Relaxed structures: amorphous In40Ga33Zn27 oxide

A learned potential made each cell by melting and quenching, and DFT then relaxed it at 0 K.

A cell of the glass, with its volume free (Ga14In16O56Zn11), relaxed in r2SCAN+rVV10:
97
Lattice="10.7536 0 0 0 10.7536 0 0 0 10.7536" pbc="T T T"
O 2.652 6.341 0.036
O 3.107 9.446 0.03
O 7.956 4.093 0.068
O 6.392 9.644 0.228
O 0.439 9.722 0.215
O 8.288 7.234 0.291
In 2.092 0.599 0.398
O 10.618 3.9 0.614
In 1.641 8.07 0.666
O 0.229 6.454 0.848
O 5.369 6.979 0.897
Ga 6.847 8.076 1.044
Zn 7.453 0.205 1.111
In 9.016 5.539 1.25
O 3.723 1.397 1.419
In 6.621 3.076 1.385
O 4.784 4.126 1.534
Zn 10.327 10.682 1.588
O 0.863 1.276 2.141
O 8.726 2.385 2.199
Ga 5.402 5.706 2.229
In 3.172 3.189 2.315
O 6.432 1.253 2.535
O 8.757 10.44 2.474
O 7.094 4.914 2.564
In 10.61 3.263 2.681
Zn 0.916 6.147 2.738
O 1.468 7.973 2.773
O 6.979 8.11 2.87
O 1.705 4.407 2.951
In 4.553 0.523 3.202
O 9.864 5.315 3.202
O 4.018 9.344 3.459
Ga 8.073 1.213 3.602
O 4.566 6.455 3.647
Zn 8.464 8.944 3.713
O 3.154 1.927 4.003
Zn 1.386 1.096 4.06
Zn 5.458 8.171 4.08
Ga 2.431 8.673 4.151
In 7.035 4.273 4.596
O 0.198 2.571 4.664
O 5.001 3.999 4.792
O 7.974 10.534 4.849
Zn 9.459 6.292 4.856
O 1.513 10.129 4.916
O 8.071 2.521 5.027
O 9.647 8.195 4.989
Ga 3.88 5.588 5.126
O 5.269 0.812 5.253
O 7.622 6.01 5.43
O 2.793 7.357 5.407
Ga 0.886 3.837 5.849
In 4.055 2.401 5.868
O 5.918 8.683 5.929
O 2.687 4.319 6.034
Ga 6.474 10.469 6.026
O 10.728 5.524 6.197
In 9.18 1.783 6.712
O 4.703 6.161 6.739
In 9.26 9.225 6.7
Ga 1.661 10.646 6.69
O 2.285 1.615 6.77
In 6.635 6.969 7.033
Ga 3.489 7.701 7.145
O 10.586 0.077 7.292
O 7.842 0.192 7.288
O 0.006 3.094 7.315
Ga 0.581 6.622 7.637
O 2.717 9.413 7.556
O 4.866 3.01 7.789
Zn 9.44 4.556 7.817
O 2.337 6.517 8.022
In 3.499 4.713 8.106
O 10.452 8.167 8.103
O 7.794 8.404 8.132
O 7.807 5.646 8.215
O 5.297 0.002 8.389
O 8.402 2.894 8.373
Zn 1.535 2.298 8.506
O 4.586 8.033 8.776
Ga 4.772 1.677 9.116
In 6.698 4.036 9.058
O 10.521 5.651 9.058
Ga 3.79 9.79 9.088
In 7.15 10.16 9.118
Zn 8.952 7.112 9.223
O 3.096 0.977 9.337
Zn 10.452 10.45 9.314
O 2.126 3.907 9.443
O 5.047 5.245 9.39
O 0.446 1.45 9.885
Ga 4.333 6.757 10.142
O 6.114 2.243 10.218
O 8.683 0.439 10.254
In 9.393 2.51 10.294
Ga 1.063 5.146 10.411

A cell of the glass, with its volume free (Ga13In17O56Zn11), relaxed in r2SCAN+rVV10:
97
Lattice="10.7252 0 0 0 10.7252 0 0 0 10.7252" pbc="T T T"
O 7.804 3.317 0.023
O 0.179 0.587 0.167
In 3.771 7.012 0.192
In 6.396 9.435 0.295
In 9.956 2.426 0.478
O 1.646 6.925 0.498
O 3.727 9.614 0.507
O 3.955 4.946 0.618
O 5.775 7.472 0.58
O 3.49 2.04 0.707
O 0.695 3.94 0.854
O 6.321 0.688 1.074
O 7.834 8.954 1.827
Ga 4.852 1.431 1.924
Zn 7.451 3.625 1.993
O 8.871 2.355 2.272
Ga 4.344 4.42 2.301
O 10.33 7.25 2.287
O 3.455 7.454 2.255
Ga 3.378 9.356 2.339
O 5.603 3.086 2.434
O 7.902 5.541 2.417
In 6.659 7.175 2.428
Ga 1.47 7.371 2.355
Zn 10.097 9.181 2.374
O 1.431 9.357 2.522
Zn 1.324 3.624 2.639
O 3.667 0.404 2.924
Ga 9.518 5.887 3.22
O 0.564 1.928 3.291
O 5.152 5.82 3.345
Ga 7.527 9.997 3.322
O 3.032 3.897 3.489
O 10.553 4.414 3.748
O 6.235 0.458 3.827
O 9.294 10.214 3.758
In 1.847 0.526 3.932
Ga 9.652 2.675 3.93
O 1.874 6.602 4.069
Ga 3.761 6.891 4.192
O 6.727 8.454 4.215
O 3.77 8.815 4.29
O 7.84 3.646 4.459
Zn 6.214 4.816 4.617
O 9.54 6.519 4.979
In 6.902 1.934 5.181
Ga 3.329 3.381 5.277
In 5.273 9.802 5.403
O 2.592 1.746 5.51
Zn 8.06 7.653 5.501
O 1.147 10.057 5.482
O 9.12 1.713 5.581
O 5.194 3.368 5.581
In 0.693 5.651 5.572
In 9.883 10.43 5.771
O 7.072 5.973 5.881
Zn 2.372 8.579 5.852
O 4.165 6.59 6
Zn 8.578 4.736 6.086
O 2.345 4.46 6.42
O 6.352 0.52 6.533
O 8.658 9.059 6.627
O 3.55 10.036 6.657
O 10.323 4.266 6.751
O 1.6 7.131 6.947
In 2.016 0.725 7.243
O 5.801 8.623 7.258
O 7.712 3.418 7.499
Zn 5.667 3.51 7.491
Ga 3.058 5.927 7.498
In 5.898 6.596 7.459
O 10.606 0.753 7.555
Ga 9.261 2.16 7.62
In 7.323 9.976 7.932
Zn 0.986 3.63 8.04
O 4.656 5.099 8.227
In 4.186 9.436 8.539
O 7.718 6.406 8.567
O 8.348 0.933 8.836
O 2.197 2.19 8.793
Zn 1.502 8.114 8.751
O 3.443 7.481 8.888
O 2.175 10.064 8.914
O 5.157 2.573 9.027
O 10.471 8.593 9.043
O 10.04 3.116 9.126
O 1.981 5.022 9.097
In 8.455 4.572 9.217
O 5.738 10.492 9.324
Zn 10.084 10.471 9.309
Ga 9.019 7.533 9.368
O 8.005 9.021 9.73
In 3.526 3.546 9.817
In 6.684 1.676 9.967
O 9.806 5.965 10.07
Ga 0.796 5.458 10.52
In 2.275 0.556 10.611

A cell of the glass, with its volume free (Ga14In16O56Zn11), relaxed in r2SCAN+rVV10:
97
Lattice="10.5825 0 0 0 10.5825 0 0 0 10.5825" pbc="T T T"
In 5.309 3.043 0.264
O 6.799 1.444 0.353
Ga 7.502 6.021 0.383
O 3.934 4.552 0.549
In 5.445 8.399 0.494
O 9.637 0.871 0.578
O 3.665 7.277 0.556
O 1.42 9.326 0.551
Zn 8.42 9.887 0.679
In 8.597 2.676 0.8
O 7.093 4.222 0.85
Ga 10.463 7.825 0.956
O 2.123 1.512 1.174
In 1.922 3.605 1.484
O 9.091 6.474 1.545
Zn 0.537 0.225 1.597
O 10.279 3.93 1.554
O 3.82 9.878 1.637
O 6.287 6.742 1.72
Ga 2.599 8.341 1.683
O 6.831 9.433 1.719
Zn 4.465 5.849 2.076
O 4.864 2.079 2.182
O 9.526 9.042 2.204
O 1.084 7.465 2.427
In 6.421 0.73 2.549
Ga 3.387 0.979 2.54
Ga 9.728 5.154 2.849
O 7.794 2.325 2.85
Zn 6.755 4.009 2.864
O 2.628 4.97 2.869
In 7.784 7.698 2.894
O 3.513 7.562 3.22
O 1.225 10.495 3.391
O 2.579 2.418 3.631
O 5.225 4.772 3.61
O 8.082 5.255 3.698
Zn 0.126 8.871 3.814
Ga 1.925 6.443 3.866
O 4.422 0.129 4.055
Ga 4.446 8.845 4.124
Ga 3.718 3.909 4.196
O 0.265 5.52 4.261
O 6.117 7.999 4.359
O 7.344 0.022 4.468
Ga 1.266 1.396 4.493
Zn 8.417 1.593 4.626
O 10.27 2.243 4.631
O 8.879 8.074 4.722
O 1.285 7.816 5.15
O 3.2 5.481 5.347
Zn 7.719 4.491 5.388
Ga 7.381 9.036 5.414
O 4.374 2.821 5.642
Ga 4.178 0.994 5.731
O 2.304 0.695 5.919
In 10.102 6.666 5.95
O 3.946 8.456 5.867
In 5.207 6.688 6.14
O 7.9 2.706 6.199
In 9.992 2.87 6.634
O 9.243 4.905 6.713
O 6.36 5.112 6.698
Ga 2.402 7.744 6.731
Ga 2.263 4.828 6.801
O 10.132 0.677 7.02
O 1.413 3.216 6.967
O 6.619 8.307 6.955
O 5.097 0.304 7.115
Zn 5.128 3.627 7.203
Ga 1.264 0.061 7.285
O 1.289 6.28 7.346
O 9.659 8.051 7.407
Zn 4.79 8.991 7.739
O 3.874 7.093 7.937
O 1.83 9.042 7.936
O 3.522 4.399 8.128
In 7.844 4.212 8.221
In 8.011 8.194 8.584
O 6.17 3.07 8.737
In 2.369 2.727 8.831
Zn 0.409 7.913 8.805
In 6.024 0.875 8.935
O 7.776 10.314 8.94
In 9.607 0.754 9.044
O 1.374 0.882 8.993
O 9.258 2.841 9.112
O 8.675 5.596 9.53
O 4.025 1.731 9.64
O 4.78 9.694 9.56
In 2.999 5.926 9.664
O 6.645 7.254 9.784
O 1.51 4.138 10.047
Zn 10.403 5.03 10.082
O 9.501 8.657 10.102
O 0.915 6.716 10.242
In 2.928 10.559 10.242

A cell of the glass, with its volume free (Ga13In17O57Zn12), relaxed in r2SCAN+rVV10:
99
Lattice="10.7665 0 0 0 10.7665 0 0 0 10.7665" pbc="T T T"
Zn 9.973 1.251 0.049
Zn 2.038 0.646 0.185
In 4.819 8.647 0.434
O 9.947 7.38 0.459
O 8.193 1.688 0.61
O 4.007 5.113 0.62
O 0.178 10.297 0.559
In 0.396 4.243 0.691
O 0.72 2.187 0.823
Ga 3.94 3.229 0.934
O 2.751 8.699 0.924
O 1.46 6.118 1.039
Ga 7.122 0.3 1.085
Ga 8.14 7.827 1.083
O 7.749 5.144 1.224
O 6.328 7.545 1.221
O 8.332 9.685 1.47
O 5.709 3.287 1.552
In 5.761 5.686 1.825
O 2.667 0.579 2.005
O 2.627 3.594 2.238
Ga 2.725 5.484 2.216
Ga 10.027 10.111 2.18
In 0.06 6.924 2.467
O 4.864 9.387 2.525
Ga 3.029 9.651 2.544
O 10.305 4.808 2.564
O 6.538 0.835 2.776
O 8.747 7.101 2.805
In 1.381 1.962 2.915
Ga 8.461 5.071 3.006
O 4.077 6.426 3.002
O 10.194 0.913 3.091
Ga 6.355 2.624 3.188
O 0.244 8.92 3.179
O 8.078 3.228 3.411
Ga 6.063 10.063 3.72
O 6.729 5.725 3.762
O 1.587 6.134 3.882
Ga 9.282 2.089 4.211
O 2.623 8.913 4.187
O 7.573 9.31 4.414
Ga 3.114 7.144 4.482
O 0.151 2.951 4.562
O 5.278 3.129 4.584
O 2.485 1.476 4.655
Zn 0.286 4.888 4.783
In 8.002 7.353 4.822
O 9.117 5.494 5.015
Ga 0.867 9.097 5.05
Zn 5.458 5.094 5.061
O 5.287 10.581 5.288
O 8.426 1.175 5.519
In 4.282 1.55 5.518
O 9.944 8.251 5.68
Zn 8.953 10.062 5.698
Zn 1.058 1.804 5.85
O 4.017 6.22 5.782
O 0.337 10.672 5.988
O 1.876 8.135 6.46
Zn 6.161 9.5 6.648
O 6.599 4.918 6.686
Ga 8.441 4.973 6.664
O 0.859 5.167 6.74
O 6.848 7.68 6.693
Zn 2.716 5.409 6.884
O 9.116 3.353 7.132
In 0.166 7.213 7.362
O 4.344 2.101 7.522
O 7.83 10.237 7.487
In 8.228 1.527 7.602
O 1.317 2.146 7.706
O 9.262 6.073 7.945
O 4.721 9.899 7.914
In 0.561 0.068 8.1
In 5.596 3.76 8.057
In 3.14 8.617 8.143
In 10.762 3.782 8.302
O 3.762 4.704 8.304
In 6.306 6.802 8.5
O 10.475 8.931 8.635
Zn 2.782 2.955 8.729
Zn 8.564 9.004 8.697
O 9.825 1.227 8.902
O 6.7 2.165 8.957
O 1.769 7.186 9.018
In 5.013 0.774 9.114
O 2.172 10.248 9.301
O 4.51 7.474 9.394
O 6.571 4.96 9.474
O 1.53 4.248 9.66
Zn 2.95 5.813 9.843
O 7.759 7.704 9.794
Zn 8.989 6.086 9.919
O 9.527 4.184 10.083
O 3.655 2.028 10.311
In 0.917 8.481 10.483
In 7.528 3.513 10.698
O 5.832 10.451 10.692
